Relaxed structures: amorphous Sn12Sb10Te52S26

A learned potential made each cell by melting and quenching, and DFT then relaxed it at 0 K.

A cell of the glass, with its volume free (26 S, 10 Sb, 12 Sn and 52 Te atoms), relaxed in r2SCAN+rVV10:
100
Lattice="14.6244 0 0 0 14.6244 0 0 0 14.6244" pbc="T T T"
Te 12.692 14.453 0.128
Sb 2.288 9.373 0.197
S 5.956 10.467 0.203
Sb 12.065 4.997 0.341
Sn 8.043 9.129 0.299
S 11.242 7.421 0.544
Te 7.548 3.345 0.813
Te 2.099 13.115 0.781
Te 8.581 13.689 1.072
Te 13.738 2.096 1.348
S 7.766 6.953 1.442
Te 11.513 10.883 1.699
Sb 13.223 8.322 1.778
S 14.061 5.779 1.853
Te 9.302 1.65 2.059
Te 14.284 12.383 2.075
Te 6.041 13.658 2.284
Te 5.265 2.805 2.432
S 9.34 9.88 2.408
Te 4.529 5.452 2.533
Sn 9.673 7.316 2.966
Te 10.65 4.525 3.519
Te 2.72 0.981 3.58
Te 5.018 9.5 3.609
Te 0.867 10.233 3.648
Te 3.313 11.638 3.668
S 12.035 7.951 3.976
Sn 13.258 5.573 4.393
Te 10.018 12.988 4.381
Te 12.274 14.585 4.412
Te 14.605 3.077 4.675
Sn 6.36 5.997 4.673
Te 6.641 12.378 4.786
S 0.709 6.95 4.939
S 8.273 7.489 5.046
Sb 2.308 4.822 5.247
Te 1.145 13.91 5.192
Te 7.298 3.563 5.615
Te 4.014 2.272 5.658
Te 12.768 10.467 5.734
Sb 3.033 9.053 6.019
Te 8.242 14.336 6.046
Sb 9.719 4.792 6.312
Te 10.116 10.172 6.638
Te 4.488 6.648 6.713
S 12.606 5.837 6.831
S 10.666 2.54 6.858
Te 12.441 14.364 7.195
S 13.565 12.161 7.284
Te 2.439 0.273 7.5
Sn 0.091 6.788 7.509
Te 6.812 10.154 7.508
S 1.612 4.789 7.762
Te 4.217 10.924 7.852
S 1.336 8.789 8.021
Sn 0.039 2.62 8.08
Te 10.106 7.92 8.298
Te 4.961 3.902 9.004
Te 1.397 12.684 8.988
Te 5.965 14.291 8.965
S 8.978 4.355 9.232
Te 6.951 7.812 9.215
Sb 10.431 2.283 9.382
Te 10.469 11.779 9.53
Sb 12.398 9.498 9.59
S 12.539 3.67 9.729
S 13.981 6.969 9.979
Te 4.043 1.248 10.162
Te 4.355 7.76 10.261
S 1.103 2.687 10.544
Te 13.137 14.533 10.569
Te 7.114 4.601 10.741
Sn 2.78 4.968 10.812
S 14.423 10.637 10.869
Te 8.081 14.186 10.87
Sn 11.682 6.107 11.039
Sn 1.249 8.525 11.169
Sb 8.53 9.565 11.211
Te 2.952 13.311 11.228
S 6.318 10.894 11.265
S 11.596 8.788 11.836
Sb 13.563 2.659 11.864
Te 11.232 13.027 11.969
Te 10.305 2.371 12.592
Sn 5.084 9.091 12.682
S 7.443 7.855 12.805
S 3.011 10.549 12.794
Te 7.203 1.366 12.894
S 13.389 5.312 12.88
Te 0.576 13.754 13.034
Te 4.265 3.875 13.117
Te 9.431 4.918 13.145
Sn 13.194 10.494 13.145
Sn 7.033 12.294 13.286
S 9.268 10.846 13.471
S 0.244 8.376 13.744
Te 4.987 14.433 13.791
S 3.902 7.567 14.346
Te 1.416 2.373 14.365
Te 2.207 5.093 14.513

A cell of the glass, with its volume free (26 S, 10 Sb, 12 Sn and 52 Te atoms), relaxed in r2SCAN+rVV10:
100
Lattice="14.6225 0 0 0 14.6225 0 0 0 14.6225" pbc="T T T"
Te 1.689 2.509 0.054
Te 11.775 7.456 0.22
S 3.684 10.766 0.201
Te 10.594 11.186 0.247
S 7.264 11.289 0.391
Te 9.212 14.197 0.51
Te 12.748 0.623 0.841
Te 0.896 5.122 0.95
S 5.001 14.035 0.992
Te 8.442 2.245 1.057
S 1.19 13.249 1.169
Sb 6.708 9.174 1.61
Te 0.503 8.164 1.657
Te 5.087 3.191 1.838
Te 6.423 5.648 1.801
S 8.87 8.159 2.004
Te 11.314 5.13 2.149
Sn 3.298 12.459 2.182
Sn 7.008 12.992 2.251
Sb 0.519 0.606 2.416
Te 3.136 8.214 2.412
S 12.308 10.662 3.096
S 5.224 11.53 3.472
S 8.814 11.636 3.58
Sn 11.172 13.008 3.556
Te 1.303 4.459 3.839
Te 7.975 4.885 4.013
Sn 10.186 9.317 3.959
S 1.81 10.979 3.987
Te 12.719 3.241 4.068
Sn 14.293 9.394 4.168
S 13.803 13.943 4.25
Te 6.884 0.446 4.266
S 2.934 14.182 4.349
Te 10.353 1.734 4.402
Te 12.311 7.155 4.64
Sb 3.098 6.523 4.7
Sn 3.586 2.085 5.274
Sn 0.889 12.662 5.64
S 1.176 7.715 5.684
Te 8.157 7.744 5.749
Sb 4.86 13.263 5.753
Te 5.891 4.545 5.855
Sn 8.18 12.716 6.026
S 10.816 12.8 6.192
Sn 13.346 1.194 6.257
S 4.605 9.015 6.375
S 14.27 10.524 6.451
S 1.366 2.404 6.603
Te 9.745 3.226 6.809
Sn 2.275 9.667 6.881
Te 11.099 10.315 6.966
Sb 7.094 1.755 7.233
S 4.484 0.65 7.304
Te 11.135 7.203 7.259
S 2.714 12.102 7.281
Te 8.371 9.977 7.579
S 14.391 13.921 7.552
Te 14.562 4.937 7.667
S 3.684 5.749 7.887
Te 7.274 6.152 8.052
Sn 10.775 0.645 8.195
S 8.369 14.372 8.246
Sb 4.636 7.951 8.67
Sb 1.43 1.32 8.858
Te 13.434 7.146 8.872
S 2.287 8.892 9.196
Te 13.598 2.763 9.301
Sb 13.879 11.843 9.595
Te 5.426 12.481 9.649
S 11.605 12.856 9.555
Te 6.558 3.147 9.728
Te 10.52 4.238 9.949
Sb 2.202 5.542 9.893
Te 8.932 7.784 9.92
S 2.501 3.116 10.295
Te 4.734 1.352 10.858
Te 10.605 1.655 11.052
S 0.183 13.447 11.147
Sb 2.325 12.149 11.151
Te 4.784 5.804 11.313
Te 5.72 10.272 11.418
Te 8.633 11.47 11.366
Te 6.865 14.142 11.467
Te 8.903 5.665 11.77
Te 13.466 9.831 11.765
Te 10.91 13.138 11.849
Te 12.439 6.011 12.621
S 3.224 13.784 12.67
Te 0.59 6.03 12.776
Te 7.54 2.464 13.019
Te 9.723 9.38 12.964
Te 14.087 1.768 13.27
Te 1.711 10.228 13.288
Te 6.601 8.085 13.549
Sn 5.211 12.457 13.55
Te 4.789 2.703 13.714
Te 4.145 6.72 13.856
Te 13.397 11.191 14.138
Te 10.614 3.754 14.463

A cell of the glass, with its volume free (26 S, 10 Sb, 12 Sn and 52 Te atoms), relaxed in r2SCAN+rVV10:
100
Lattice="14.656 0 0 0 14.656 0 0 0 14.656" pbc="T T T"
Te 2.637 3.731 0.019
S 8.022 12.496 0.742
Te 11.176 0.364 0.753
Te 6.864 2.058 1.04
Te 8.208 5.54 1.039
Sn 5.393 11.471 1.185
Te 3.982 6.982 1.389
S 11.569 11.261 1.415
S 13.67 4.618 1.455
Sn 9.107 10.455 1.489
Te 0.549 12.25 1.497
Te 2.884 9.522 1.618
Sb 0.829 2.452 1.883
Sb 13.372 9.47 1.895
S 6.871 9.328 2.033
Te 10.53 2.662 2.313
Te 2.986 0.469 2.47
Te 11.387 7.408 2.592
S 5.069 4.148 2.97
Te 13.509 14.257 3.144
S 0.726 7.432 3.296
Te 7.122 0.873 3.695
Sb 14.08 5.395 3.801
S 1.419 3.786 3.883
Sn 11.575 12.149 3.91
S 9.474 13.641 3.903
Sb 3.831 5.964 4.043
S 9.549 10.194 4.038
Sn 4.634 2.022 4.11
Te 2.116 11.257 4.161
S 5.798 12.21 4.248
Te 9.479 5.286 4.267
Te 12.129 1.876 4.515
S 13.203 10.273 4.481
Te 6.304 7.237 4.683
Sn 7.985 11.751 5.163
Sn 11.678 8.212 5.27
Sn 0.736 8.933 5.448
Sb 4.829 10.125 5.381
Te 1.073 13.505 5.725
Te 7.689 3.813 5.917
Sb 10.024 0.178 6.068
S 10.422 6.273 6.263
S 13.703 7.343 6.467
S 7.093 9.931 6.648
S 11.819 13.234 6.643
S 2.706 8.041 6.734
Te 3.858 2.354 6.777
Te 14.389 1.786 6.929
Te 6.356 6.092 7.183
S 11.003 9.667 7.229
S 8.369 13.021 7.22
S 3.936 11.415 7.4
S 0.268 10.53 7.459
Te 5.923 0.908 7.912
Te 9.669 3.353 7.949
Te 13.272 4.151 8.026
Te 2.187 13.634 8.325
Sn 10.48 12.068 8.503
Sb 2.389 9.643 8.583
Sn 13.12 9.086 8.652
Sb 8.993 8.089 8.88
Sn 6.258 11.224 8.854
Te 1.599 4.571 9.061
Te 7.295 2.807 9.446
Te 5.235 8.486 9.358
Te 0.158 0.558 9.477
S 9.715 14.062 9.799
S 12.492 11.497 9.872
S 9.055 10.401 9.975
Te 11.941 2.843 10.119
Te 11.17 6.825 10.228
Te 0.736 7.062 10.185
Te 4.106 5.203 10.302
Te 4.457 13.541 10.851
Te 7.204 7.248 11.072
Te 4.89 2.824 11.489
Te 0.618 12.836 11.591
Sb 11.386 14.051 11.571
Sn 11.223 10.059 11.68
Te 9.211 5.192 11.763
Te 13.207 4.454 12.186
Te 2.552 7.044 12.302
Te 6.728 14.516 12.309
Te 1.827 2.072 12.539
Te 3.028 11.778 12.521
Te 0.523 9.332 12.556
Sn 7.907 11.673 12.865
S 10.615 12.189 12.979
Te 9.766 1.211 13.1
Te 13.838 1.961 13.419
S 5.573 10.255 13.49
Te 6.566 4.274 13.553
Te 13.045 8.032 13.807
S 9.163 9.138 14.044
Te 13.941 13.537 13.991
Te 10.602 5.095 14.23
Te 0.484 5.836 14.437
Sb 6.794 8.218 14.41
Te 4.955 0.336 14.653

A cell of the glass, with its volume free (26 S, 10 Sb, 12 Sn and 52 Te atoms), relaxed in r2SCAN+rVV10:
100
Lattice="14.6766 0 0 0 14.6766 0 0 0 14.6766" pbc="T T T"
Te 10.152 7.931 0.204
S 0.837 4.767 0.375
Te 1.361 12.638 0.464
Te 14.444 0.733 0.615
Te 6.249 9.629 0.613
Te 8.048 2.703 0.673
Te 13.471 8.437 0.903
Te 7.626 14.562 0.979
Te 11.241 2.09 1.218
Sb 2.852 6.288 1.163
Te 1.509 9.093 1.347
Sb 3.754 1.69 1.382
Te 9.067 9.989 1.661
Te 3.727 13.393 1.696
Sb 13.749 5.623 1.793
Te 8.99 5.711 1.852
S 4.371 4.3 2.098
Te 5.382 7.593 2.719
Te 10.36 14.195 2.715
Te 13.026 13.223 2.805
S 5.619 1.185 2.996
Sn 6.766 3.604 3.308
S 1.65 6.356 3.348
Sn 11.821 10.036 3.298
Te 1.771 2.072 3.569
Te 12.467 2.998 3.586
Te 4.076 10.029 3.639
S 7.486 11.997 3.623
Sn 3.116 4.551 4.317
S 11.334 7.745 4.45
S 14.157 10.092 4.474
Te 2.748 12.627 4.617
Sb 10.184 4.417 4.689
S 8.754 2.327 4.789
S 4.73 6.475 4.997
S 7.812 8.261 5.122
Sb 4.116 0.855 5.25
Sn 6.459 10.309 5.17
Te 14.168 14.1 5.223
Sn 13.756 7.654 5.418
Sb 8.961 12.942 5.358
S 10.801 11.24 5.457
S 5.061 3.266 5.699
S 6.558 0.127 6.165
Te 11.904 0.72 6.188
Sn 2.632 8.495 6.229
S 1.918 4.728 6.608
Sn 10.245 8.871 6.616
Sb 0.722 2.532 6.672
S 7.941 5 6.774
Sb 13.777 11.194 6.831
Sn 7.359 2.404 6.997
Te 11.962 3.987 7.022
Sn 6.371 7.132 6.962
S 7.575 11.465 7.037
Te 1.984 11.326 7.118
S 4.946 9.233 7.284
S 2.671 1.297 7.519
S 12.993 8.925 7.515
Sn 3.884 3.711 8.123
S 11.298 6.113 8.054
Sn 5.923 13.235 8.155
S 9.343 2.005 8.429
S 5.062 5.874 8.684
S 2.032 7.874 8.771
Te 11.795 14.201 8.768
Sn 9.002 5.784 8.861
S 7.885 7.908 8.87
S 5.871 2.426 9
Te 14.356 3.292 9.249
Te 14.455 14.269 9.53
Te 8.393 13.729 9.606
Sb 4.125 8.318 9.835
Te 14.108 7.696 10.029
Te 14.307 11.394 10.03
Te 11.497 11.434 10.346
Te 2.241 3.888 10.477
Te 7.824 11.144 10.523
Te 3.525 11.214 10.487
Sb 8.342 2.318 10.714
Te 4.415 0.638 10.965
S 8.694 4.76 11
Te 11.63 7.274 11.315
Te 12.58 3.675 12.009
Te 10.785 1.582 12.232
Te 5.695 11.489 12.223
Te 2.28 14.175 12.222
Te 0.332 6.561 12.409
Te 2.998 7.365 12.521
Te 11.711 9.69 12.634
Te 4.411 4.468 12.664
Te 6.674 8.137 13.007
Te 13.267 13.743 13.237
Te 1.347 1.919 13.301
Te 5.734 1.903 13.263
Te 8.913 13.549 13.426
Te 2.238 10.26 13.576
Te 6.657 5.635 14.221
Te 11.605 4.749 14.512
Te 11.264 12.374 14.461

A cell of the glass, with its volume free (26 S, 10 Sb, 12 Sn and 52 Te atoms), relaxed in r2SCAN+rVV10:
100
Lattice="14.7403 0 0 0 14.7403 0 0 0 14.7403" pbc="T T T"
S 7.951 12.514 0.489
Te 10.729 2.433 0.623
Te 9.115 6.923 0.77
S 2.482 6.3 1.162
Sb 0.199 7.449 1.401
Te 5.714 9.386 1.437
Te 8.53 3.906 1.526
S 0.06 3.666 1.781
Te 4.638 3.692 1.797
S 12.329 8.678 1.771
Sn 0.708 0.96 1.924
S 1.189 9.69 2.054
Sb 2.727 12.53 2.126
Sn 13.584 10.825 2.244
Sn 9.161 11.118 2.176
S 11.399 12.402 2.164
S 7.468 0.779 2.337
Sb 6.447 13.261 2.297
S 3.21 0.172 2.417
S 11.598 5.502 2.782
S 0.288 12.98 2.843
Te 11.784 1.243 2.938
Sn 2.181 4.598 3.168
Sn 5.802 1.988 3.599
Te 4.789 7.886 3.601
S 0.052 6.796 3.801
Sb 13.491 3.394 3.866
Te 9.242 8.734 4.01
S 7.891 12.28 3.99
Te 9.526 5.017 4.053
Sb 12.353 7.573 4.056
S 0.629 1.758 4.441
S 3.348 11.753 4.371
Sn 2.23 9.353 4.561
S 12.985 10.531 4.654
S 4.637 0.462 5.092
Te 6.467 4.295 5.066
Sb 1.063 13.521 5.29
Te 13.277 0.15 5.791
Te 9.791 2.037 5.768
Sb 6.168 9.397 5.785
Te 2.849 6.215 6.148
Te 10.104 10.423 6.102
Te 14.724 10.992 6.337
Te 11.01 5.974 6.779
S 6.841 7.296 6.866
Te 9.071 14.311 6.897
Te 6.043 0.68 7.153
Te 13.604 4.803 7.217
S 4.173 9.594 7.241
Te 7.949 3.502 7.291
Te 14.674 7.384 7.391
Te 1.937 3.767 7.489
Te 11.681 13.255 7.467
Te 5.313 12.804 7.844
Sn 4.646 7.244 8.109
Te 8.198 10.809 8.098
Te 2.458 14.44 8.157
Te 12.18 8.371 8.322
Te 0.329 1.553 8.791
Te 1.213 12.022 8.946
S 5.3 4.849 9.004
Te 11.801 0.68 9.82
S 2.584 7.26 9.774
Sn 7.503 6.04 9.898
Sn 3.037 4.639 10.086
Te 11.317 4.829 10.231
Te 9.343 9.04 10.177
Te 14.005 9.676 10.182
S 5.914 8.108 10.291
Te 6.716 1.359 10.521
Te 3.326 11.023 10.652
Te 5.311 13.668 10.775
S 3.394 2.21 10.875
Te 9.822 13.683 11.12
S 0.741 4.569 11.171
Te 12.151 11.545 11.156
Sn 13.956 13.851 11.246
Sb 1.013 2.148 11.67
Sb 3.903 7.93 11.734
Te 12.078 2.7 11.895
Te 13.221 7.099 12.3
Te 10.024 6.082 12.397
Te 8.296 10.429 12.428
Te 7.63 4.626 12.484
S 3.981 5.477 12.478
Te 8.526 0.851 12.572
Te 1.838 11.374 12.937
Te 0.915 8.144 13.092
Sn 4.662 2.632 13.238
Sn 1.643 5.263 13.641
Te 2.099 14.083 13.613
Te 4.846 14.351 13.746
Te 13.161 0.16 13.923
S 2.172 2.844 14.092
Te 13.5 5.088 14.265
Te 10.129 9.545 14.306
Sb 11.643 12.483 14.337
Te 6.527 7.239 14.609
S 13.731 11.209 14.554

A cell of the glass, with its volume free (26 S, 10 Sb, 12 Sn and 52 Te atoms), relaxed in r2SCAN+rVV10:
100
Lattice="14.6658 0 0 0 14.6658 0 0 0 14.6658" pbc="T T T"
S 4.152 10.837 0.227
Sb 6.354 0.309 0.32
Sb 4.974 8.483 0.366
Te 11.058 12.986 0.592
S 7.419 12.128 0.821
Te 9.06 3.727 1.015
Te 0.317 11.414 1.272
Sn 8.517 9.764 1.363
Te 14.279 5.392 1.48
Te 7.99 6.227 1.633
Te 11.67 6.245 1.56
Te 3.952 14.16 1.785
Te 11.401 0.693 2.035
Te 5.186 4.808 2.024
Te 2.986 2.968 2.408
Sb 0.184 8.739 2.421
Sn 5.372 11.677 2.393
Te 12.299 11.433 2.481
S 6.194 9.149 2.553
Te 7.258 2.389 2.788
S 2.509 8.173 2.967
Te 14.404 2.451 3.25
Te 8.968 0.086 3.36
Te 10.873 7.981 3.623
Te 0.134 14.388 3.758
S 12.092 2.855 3.856
S 3.119 11.552 3.932
Te 4.501 1.297 4.096
Te 9.239 10.962 4.1
Te 5.104 5.863 4.598
Te 7.006 12.53 4.669
Sb 1.501 5.447 4.791
Te 9.058 6.355 4.89
S 13.884 6.356 4.963
Sb 2.863 9.26 5.207
S 0.481 9.861 5.443
Sb 3.809 12.892 5.924
Te 5.162 3.535 6.136
Te 1.335 14.353 6.236
S 1.272 3.44 6.276
S 9.74 2.789 6.361
Sb 12.157 3.408 6.409
Sn 9.694 0.231 6.459
Te 6.702 9.375 6.517
S 2.206 6.924 6.698
Te 12.435 12.064 6.792
Te 11.71 8.794 6.944
Te 6.814 0.876 7.034
S 12.851 1.047 7.027
Sn 14.453 7.633 7.029
Te 10.259 6.509 7.513
S 3.017 11.28 7.622
Sn 0.501 11.711 7.584
Te 8.648 10.999 7.879
Te 5.415 7.55 8.041
Te 6.952 5.168 8.185
Sn 1.326 4.363 8.499
Te 6.152 13.256 8.621
S 14.169 5.875 8.835
S 11.674 12.107 9.026
Te 3.789 0.133 9.14
Sn 9.343 3.01 9.139
S 11.826 3.696 9.226
Sn 13.253 1.739 9.329
Te 0.298 9.42 9.306
S 9.824 0.529 9.655
S 0.894 2.255 9.749
S 0.205 13.241 9.657
Sn 12.077 9.615 9.8
Te 3.735 4.743 9.944
Te 8.927 9.71 10.412
Te 8.106 6.38 10.478
Sb 2.369 12.743 10.612
S 6.724 2.146 10.814
S 12.013 7.223 10.81
Te 5.181 10.559 10.796
Sb 7.809 14.55 11.211
Te 12.1 0.113 11.382
Sn 4.21 1.988 11.687
S 9.928 3.74 11.891
Te 3.475 8.722 11.901
Te 13.402 4.256 12.322
Te 2.377 5.561 12.294
Te 9.152 11.737 12.289
Te 6.401 5.613 12.46
Te 10.4 7.421 12.512
Te 12.832 10.866 12.496
S 5.439 13.813 12.892
Sn 7.709 3.123 13.02
Te 2.127 14.284 13.035
Sb 11.492 2.37 13.198
Te 1.217 10.287 13.185
Sn 6.316 11.409 13.316
S 8.781 0.777 13.418
Te 1.097 3.454 13.545
Te 14.09 14.476 13.566
S 7.011 8.977 13.762
S 5.449 2.483 14.146
Te 11.916 8.991 14.289
Te 0.658 7.617 14.485
